Relaxed structures from a DFT study of interstitial H at the perfect basal screw dislocation in AlN (P63mc)

They can include metastable forms and reference structures, such as a clean host or a free molecule. Learned potentials proposed many of the starting structures, and made any amorphous part.

The defect in the dipole's cell (Al288HN288, charge -2, net moment 1 μB), relaxed in r2SCAN:
577
Lattice="16.2484 -14.9327 1.5532 16.1962 14.9327 -1.5536 0 0 12.4276" pbc="T T T"
N 22.709 7.221 -0.692
Al 10.131 7.758 -0.597
Al 20.921 7.785 -0.492
N 20.927 9.68 -0.464
Al 11.932 10.24 -0.451
N 20.912 4.724 -0.391
Al 11.943 5.28 -0.383
N 11.93 7.175 -0.438
N 17.324 7.186 -0.371
Al 15.531 7.771 -0.362
N 15.532 9.665 -0.365
Al 17.324 10.259 -0.361
N 15.538 4.692 -0.279
Al 17.328 5.289 -0.294
N 17.32 12.155 -0.292
Al 15.527 12.745 -0.267
N 11.931 2.192 -0.157
Al 20.915 2.824 -0.211
N 17.316 2.203 -0.113
Al 15.53 2.794 -0.127
N 15.561 -0.292 0.125
Al 17.348 0.306 0.104
N 20.958 -0.29 0.202
Al 11.957 0.291 0.162
N 25.428 2.136 0.226
N 3.767 2.203 0.179
Al 29.028 2.795 0.198
N 17.354 -2.779 0.297
Al 15.562 -2.19 0.27
Al 22.727 0.363 0.297
N 11.965 -2.794 0.359
Al 20.964 -2.188 0.397
N 10.2 -0.308 0.354
Al 10.175 -2.193 0.503
Al 7.444 2.786 0.517
N 10.166 -5.262 0.617
Al 22.759 -4.676 0.63
N 22.747 -2.782 0.607
N 7.439 4.685 0.584
Al 25.436 5.298 0.6
N 26.385 -5.279 0.93
Al 6.533 -4.675 0.923
N 23.614 4.813 0.875
N 9.215 7.167 0.942
Al 23.637 7.757 0.855
N 6.52 -2.775 0.952
Al 23.725 2.882 1.003
Al 9.225 5.267 0.956
Al 26.393 -2.199 1.053
N 20.019 7.195 1.084
Al 12.838 7.76 1.122
N 12.842 9.649 1.106
Al 20.022 10.259 1.109
N 28.183 -2.805 1.197
Al 4.731 -2.198 1.166
N 26.411 -0.326 1.206
N 9.18 2.188 1.242
N 12.85 4.688 1.198
Al 20.023 5.299 1.173
N 14.634 7.176 1.193
Al 18.226 7.775 1.174
N 18.226 9.671 1.184
Al 14.631 10.252 1.19
Al 6.481 0.326 1.296
N 18.228 4.704 1.267
Al 14.64 5.281 1.26
N 14.632 12.146 1.269
Al 18.223 12.744 1.269
N 4.716 -0.301 1.369
N 31.774 -0.291 1.433
Al 28.152 0.309 1.403
N 14.629 2.198 1.444
N 19.988 2.209 1.38
Al 12.84 2.793 1.382
Al 18.217 2.804 1.416
Al 1.113 0.306 1.457
N 14.636 -12.73 1.675
Al 18.236 -12.132 1.697
N 12.876 -0.3 1.732
N 18.252 -0.292 1.683
Al 14.654 0.298 1.66
Al 20.039 0.318 1.704
N 28.087 2.207 1.731
N 18.254 -10.233 1.841
N 14.662 -2.784 1.84
Al 18.259 -2.189 1.842
Al 4.681 2.806 1.775
N 12.873 -10.238 1.914
Al 14.66 -9.65 1.851
Al 20.046 -9.641 1.929
N 14.66 -7.751 1.915
Al 18.254 -7.161 1.933
N 18.257 -5.266 1.925
Al 14.661 -4.679 1.918
N 20.046 -2.788 1.943
Al 12.868 -2.195 1.885
Al 9.22 0.275 1.9
N 6.432 2.177 1.934
Al 26.216 2.804 1.927
N 20.047 -7.747 2.02
Al 12.864 -7.163 1.985
N 12.869 -5.269 1.998
Al 20.055 -4.681 2
N 23.727 -0.313 1.987
N 9.238 -2.781 2.1
N 26.394 4.728 2.111
Al 6.504 5.266 2.127
N 9.246 -7.733 2.159
Al 23.668 -7.177 2.239
N 23.674 -5.277 2.208
Al 9.247 -4.683 2.19
Al 23.677 -2.195 2.176
H 24.628 3.308 2.199
N 22.721 7.19 2.444
N 7.451 -5.265 2.451
Al 25.469 -4.692 2.469
Al 7.454 -2.191 2.493
Al 22.735 5.284 2.498
Al 10.132 7.754 2.511
N 25.461 -2.802 2.562
N 10.159 4.683 2.557
Al 20.932 7.773 2.621
N 20.932 9.672 2.644
N 3.817 -2.779 2.721
N 7.5 -0.298 2.701
N 20.932 4.71 2.724
Al 11.944 5.28 2.725
N 11.932 7.175 2.671
N 17.326 7.185 2.737
Al 15.532 7.769 2.746
N 15.533 9.663 2.743
Al 11.94 10.227 2.656
Al 17.326 10.257 2.747
Al 29.084 -2.196 2.776
Al 25.456 0.222 2.805
N 22.596 2.119 2.766
Al 10.151 2.795 2.783
N 15.539 4.691 2.829
Al 17.331 5.289 2.814
N 17.322 12.153 2.815
Al 15.528 12.742 2.839
N 29.093 -0.301 2.929
N 11.931 2.192 2.95
Al 20.9 2.804 2.901
N 2.021 -0.291 2.984
Al 3.805 0.311 2.971
Al 30.865 0.302 3.005
N 17.316 2.202 2.995
Al 15.53 2.793 2.981
N 17.333 -12.729 3.226
Al 15.541 -12.137 3.241
N 15.56 -0.293 3.232
Al 17.347 0.304 3.21
N 20.929 -0.322 3.308
Al 11.957 0.29 3.269
N 3.768 2.202 3.285
Al 29.026 2.792 3.283
N 15.562 -10.238 3.39
Al 17.352 -9.645 3.402
N 17.354 -2.781 3.403
Al 15.561 -2.19 3.377
Al 22.694 0.319 3.384
N 20.953 -10.227 3.482
Al 11.969 -9.646 3.496
N 11.964 -7.742 3.546
N 17.353 -7.749 3.478
Al 15.558 -7.163 3.471
N 15.562 -5.267 3.473
Al 17.356 -4.676 3.47
N 11.965 -2.796 3.466
Al 20.955 -2.206 3.502
N 10.2 -0.31 3.461
Al 20.959 -7.167 3.591
N 20.962 -5.271 3.572
Al 11.96 -4.689 3.559
Al 10.174 -2.195 3.609
N 25.459 2.022 3.642
Al 7.444 2.786 3.623
Al 10.16 -7.169 3.703
N 10.165 -5.267 3.729
Al 22.759 -4.681 3.739
N 22.745 -2.787 3.717
N 7.439 4.685 3.692
Al 25.453 5.278 3.702
N 22.75 -7.766 3.767
N 26.388 -5.283 4.04
Al 6.535 -4.676 4.029
N 9.215 7.167 4.05
Al 23.642 7.765 3.97
N 6.52 -2.776 4.06
Al 23.706 2.777 4.065
N 23.665 4.69 4.051
Al 9.225 5.267 4.064
Al 26.409 -2.243 4.165
N 20.02 7.188 4.192
Al 12.838 7.76 4.233
N 12.843 9.649 4.22
Al 20.025 10.255 4.216
N 28.202 -2.824 4.303
Al 4.731 -2.198 4.274
N 26.457 -0.392 4.318
N 9.18 2.188 4.349
N 12.85 4.687 4.305
Al 20.028 5.292 4.279
N 14.634 7.176 4.301
Al 18.228 7.772 4.282
N 18.228 9.668 4.292
Al 14.632 10.25 4.299
Al 6.481 0.326 4.402
N 18.231 4.7 4.375
Al 14.641 5.281 4.367
N 14.636 12.143 4.378
Al 18.225 12.742 4.377
N 4.716 -0.301 4.476
N 31.777 -0.292 4.539
Al 28.18 0.281 4.506
N 19.984 2.199 4.498
Al 12.84 2.792 4.489
Al 18.215 2.8 4.527
Al 1.116 0.305 4.564
N 14.629 2.197 4.552
N 14.636 -12.731 4.775
Al 18.237 -12.133 4.802
N 12.875 -0.3 4.838
N 18.246 -0.295 4.792
Al 14.654 0.297 4.767
Al 20.032 0.309 4.808
N 18.254 -10.233 4.947
N 14.662 -2.784 4.947
N 28.167 2.186 4.85
Al 4.681 2.807 4.881
N 12.873 -10.241 5.025
Al 14.66 -9.651 4.96
Al 20.046 -9.641 5.036
N 14.66 -7.752 5.024
Al 18.254 -7.161 5.04
N 18.256 -5.266 5.033
Al 14.66 -4.679 5.025
Al 12.867 -2.196 4.992
Al 18.256 -2.192 4.95
Al 9.221 0.275 5.007
N 6.433 2.177 5.04
N 20.047 -7.747 5.127
Al 12.864 -7.164 5.093
N 12.869 -5.27 5.107
Al 20.054 -4.682 5.109
N 20.043 -2.789 5.057
N 23.729 -0.312 5.078
Al 26.389 2.791 5.06
N 9.238 -2.78 5.208
N 26.38 4.69 5.221
Al 6.505 5.267 5.234
N 9.242 -7.75 5.275
Al 23.668 -7.178 5.346
N 23.674 -5.279 5.316
Al 9.248 -4.68 5.297
Al 23.685 -2.196 5.281
N 22.727 7.169 5.547
N 7.454 -5.263 5.561
Al 25.47 -4.698 5.581
Al 7.454 -2.19 5.6
Al 22.736 5.259 5.621
Al 10.132 7.755 5.62
N 25.46 -2.811 5.672
N 10.159 4.683 5.664
Al 20.936 7.765 5.727
N 3.818 -2.782 5.828
N 7.5 -0.298 5.808
Al 25.457 0.305 5.815
N 20.933 4.704 5.833
Al 11.944 5.279 5.832
N 11.931 7.174 5.778
N 17.326 7.183 5.844
N 20.936 9.666 5.751
Al 11.932 10.24 5.763
Al 29.089 -2.202 5.884
N 22.666 2.169 5.854
Al 10.151 2.794 5.89
N 15.54 4.691 5.936
Al 17.331 5.288 5.92
Al 15.532 7.769 5.853
N 15.534 9.663 5.852
Al 17.327 10.257 5.854
N 17.323 12.152 5.923
Al 15.53 12.742 5.948
N 29.104 -0.309 6.042
Al 20.921 2.801 5.996
N 2.022 -0.292 6.091
Al 3.806 0.312 6.078
Al 30.874 0.298 6.114
N 11.931 2.192 6.057
N 17.315 2.201 6.105
Al 15.53 2.793 6.089
N 17.337 -12.73 6.331
Al 15.546 -12.138 6.343
N 15.559 -0.294 6.34
Al 17.345 0.304 6.319
N 20.946 -0.304 6.41
Al 11.957 0.29 6.376
N 3.769 2.202 6.392
Al 29.072 2.796 6.401
N 15.564 -10.24 6.497
Al 17.353 -9.645 6.509
N 17.353 -2.78 6.512
Al 15.561 -2.19 6.485
Al 22.716 0.328 6.481
N 20.953 -10.227 6.589
Al 11.968 -9.648 6.602
N 17.354 -7.749 6.586
Al 15.559 -7.162 6.577
N 15.563 -5.267 6.58
Al 17.357 -4.676 6.577
N 11.964 -2.795 6.574
Al 20.96 -2.198 6.607
N 10.2 -0.309 6.568
N 25.414 2.199 6.594
N 11.957 -7.749 6.654
Al 20.96 -7.166 6.699
N 20.964 -5.269 6.68
Al 11.961 -4.687 6.666
Al 10.175 -2.193 6.717
Al 7.444 2.786 6.731
Al 10.158 -7.167 6.811
N 10.165 -5.268 6.836
Al 22.76 -4.676 6.845
N 22.747 -2.781 6.822
N 7.439 4.685 6.798
Al 25.449 5.274 6.815
N 22.751 -7.765 6.875
N 26.388 -5.284 7.149
Al 6.535 -4.673 7.137
Al 23.643 7.763 7.073
N 6.52 -2.774 7.167
N 23.663 4.693 7.173
Al 9.225 5.268 7.171
N 9.215 7.167 7.157
Al 26.393 -2.189 7.256
Al 23.677 2.791 7.258
N 20.02 7.187 7.297
Al 12.836 7.765 7.338
N 12.839 9.656 7.324
Al 20.026 10.254 7.321
N 28.183 -2.802 7.408
Al 4.731 -2.197 7.381
N 26.419 -0.306 7.391
N 12.85 4.688 7.412
Al 20.025 5.292 7.385
N 14.631 7.178 7.407
Al 18.228 7.773 7.388
N 18.228 9.668 7.399
Al 14.63 10.252 7.404
Al 6.481 0.327 7.509
N 9.18 2.188 7.456
N 18.231 4.699 7.481
Al 14.639 5.282 7.473
N 14.63 12.146 7.484
Al 18.224 12.743 7.484
N 4.716 -0.301 7.583
N 31.781 -0.294 7.649
Al 28.175 0.293 7.603
N 20 2.204 7.599
Al 12.84 2.793 7.596
Al 18.222 2.799 7.631
Al 1.119 0.304 7.672
N 14.628 2.197 7.66
N 14.662 -12.735 7.887
Al 18.239 -12.132 7.908
N 12.876 -0.3 7.946
N 18.252 -0.292 7.897
Al 14.654 0.298 7.875
Al 20.039 0.314 7.914
N 28.16 2.197 7.937
Al 4.681 2.807 7.989
N 12.878 -10.238 8.13
N 18.255 -10.233 8.054
Al 14.665 -9.647 8.066
Al 20.047 -9.64 8.143
N 14.661 -7.75 8.131
Al 18.255 -7.159 8.147
N 18.259 -5.264 8.14
Al 14.661 -4.679 8.132
N 14.662 -2.784 8.054
Al 12.867 -2.195 8.099
Al 18.258 -2.189 8.057
Al 9.221 0.276 8.114
N 6.432 2.177 8.147
Al 26.382 2.81 8.119
N 20.048 -7.746 8.234
Al 12.864 -7.164 8.199
N 12.869 -5.271 8.213
Al 20.056 -4.677 8.216
N 20.047 -2.782 8.162
N 23.721 -0.295 8.189
N 9.238 -2.779 8.314
N 26.384 4.701 8.325
Al 6.505 5.269 8.341
N 9.242 -7.755 8.379
N 23.677 -5.271 8.423
Al 9.248 -4.678 8.403
Al 23.68 -2.184 8.386
Al 23.669 -7.173 8.454
N 22.724 7.18 8.65
N 7.454 -5.265 8.664
Al 25.472 -4.68 8.682
Al 7.454 -2.187 8.707
Al 22.729 5.277 8.73
Al 10.131 7.761 8.725
N 25.463 -2.784 8.769
N 10.159 4.683 8.771
Al 20.932 7.771 8.833
N 3.818 -2.782 8.934
N 7.501 -0.296 8.914
N 20.929 4.713 8.941
Al 11.943 5.282 8.938
N 11.929 7.177 8.884
N 17.323 7.184 8.948
N 20.935 9.67 8.858
Al 11.931 10.244 8.869
Al 29.084 -2.195 8.989
Al 25.447 0.29 8.951
N 22.664 2.182 8.961
Al 10.151 2.795 8.997
N 15.537 4.691 9.041
Al 17.327 5.288 9.025
Al 15.53 7.771 8.959
N 15.531 9.665 8.957
Al 17.324 10.259 8.959
N 17.319 12.154 9.029
N 29.095 -0.301 9.142
Al 20.915 2.811 9.108
Al 15.525 12.744 9.055
N 2.022 -0.292 9.2
Al 3.805 0.313 9.186
Al 30.87 0.3 9.219
N 11.931 2.192 9.164
N 17.319 2.202 9.209
Al 15.532 2.793 9.195
N 17.344 -12.731 9.44
N 15.562 -0.293 9.446
Al 17.349 0.305 9.425
Al 15.559 -12.136 9.455
N 20.946 -0.298 9.519
Al 11.957 0.291 9.483
N 3.769 2.203 9.501
Al 29.069 2.799 9.501
N 15.566 -10.238 9.604
Al 17.356 -9.643 9.616
N 17.355 -2.778 9.619
Al 15.562 -2.19 9.591
Al 22.713 0.332 9.601
N 25.408 2.198 9.632
N 20.954 -10.226 9.696
Al 11.971 -9.643 9.709
N 17.355 -7.747 9.692
Al 15.56 -7.16 9.684
N 15.564 -5.265 9.687
Al 17.358 -4.674 9.685
N 11.965 -2.795 9.68
Al 20.961 -2.193 9.715
N 10.2 -0.308 9.674
N 11.959 -7.746 9.76
Al 20.96 -7.164 9.805
N 20.965 -5.266 9.787
Al 11.961 -4.687 9.773
Al 10.175 -2.192 9.823
Al 7.444 2.787 9.837
Al 10.158 -7.166 9.916
N 10.166 -5.267 9.94
N 22.749 -2.775 9.928
N 7.439 4.686 9.905
Al 25.446 5.282 9.922
N 22.751 -7.763 9.981
Al 22.761 -4.672 9.952
Al 6.534 -4.669 10.241
Al 23.642 7.781 10.173
N 26.385 -5.275 10.252
N 6.52 -2.772 10.272
N 23.659 4.704 10.267
Al 9.225 5.268 10.277
N 9.215 7.168 10.262
Al 26.394 -2.192 10.366
Al 23.68 2.801 10.376
N 20.012 7.195 10.401
Al 12.836 7.765 10.444
N 12.839 9.656 10.429
Al 20.022 10.26 10.427
N 28.183 -2.799 10.516
Al 4.731 -2.195 10.487
N 26.421 -0.312 10.501
N 12.85 4.688 10.519
Al 20.01 5.299 10.489
N 14.631 7.178 10.514
Al 18.222 7.777 10.493
N 18.225 9.672 10.504
Al 14.628 10.254 10.512
Al 6.481 0.327 10.616
N 9.18 2.188 10.563
N 18.222 4.701 10.585
Al 14.639 5.282 10.58
N 14.627 12.149 10.591
Al 18.223 12.744 10.59
N 4.716 -0.3 10.69
Al 28.175 0.295 10.711
N 20 2.208 10.706
Al 12.84 2.793 10.702
Al 18.221 2.801 10.738
N 31.772 -0.291 10.757
Al 1.113 0.305 10.78
N 14.629 2.198 10.765
N 14.659 -12.733 10.989
Al 18.238 -12.132 11.019
N 18.255 -0.289 11.006
Al 14.655 0.298 10.981
Al 20.043 0.319 11.027
N 28.165 2.196 11.03
N 12.876 -0.299 11.052
Al 4.681 2.807 11.096
N 12.878 -10.236 11.235
N 18.255 -10.233 11.162
Al 14.665 -9.646 11.173
Al 20.047 -9.64 11.25
N 14.661 -7.749 11.237
N 18.26 -5.263 11.246
Al 14.661 -4.679 11.239
N 14.662 -2.784 11.161
Al 12.868 -2.195 11.206
Al 18.26 -2.187 11.164
Al 9.221 0.275 11.221
Al 26.387 2.792 11.192
N 20.048 -7.746 11.34
Al 12.864 -7.163 11.307
Al 18.256 -7.158 11.254
N 12.869 -5.27 11.319
Al 20.057 -4.675 11.323
N 20.049 -2.779 11.27
N 23.716 -0.289 11.298
N 6.433 2.178 11.255
N 9.24 -2.776 11.42
N 26.378 4.692 11.425
Al 6.505 5.267 11.447
N 9.24 -7.747 11.484
N 23.676 -5.272 11.529
Al 9.25 -4.673 11.508
Al 23.676 -2.177 11.497
Al 23.669 -7.173 11.56
N 7.456 -5.252 11.767
Al 25.469 -4.68 11.789
Al 7.454 -2.189 11.814
Al 22.699 5.325 11.799
N 25.46 -2.783 11.878
N 10.159 4.683 11.877
N 3.816 -2.778 12.039
N 7.5 -0.297 12.022
Al 29.079 -2.191 12.1
Al 25.455 0.283 12.068
N 22.666 2.206 12.064
Al 10.151 2.795 12.103
N 2.02 -0.291 12.306
N 29.082 -0.297 12.257
Al 3.804 0.312 12.292
Al 30.858 0.303 12.33
N 17.336 -12.73 12.548
Al 15.545 -12.138 12.567
N 15.564 -10.239 12.711
Al 17.354 -9.645 12.723
N 20.953 -10.226 12.803
Al 11.964 -9.647 12.817
N 17.354 -7.749 12.798
Al 15.56 -7.161 12.792
N 15.563 -5.266 12.793
Al 17.357 -4.674 12.791
N 11.958 -7.747 12.865
Al 20.96 -7.167 12.911
N 20.964 -5.271 12.892
Al 11.961 -4.685 12.879
Al 10.159 -7.16 13.021
N 22.751 -7.765 13.087
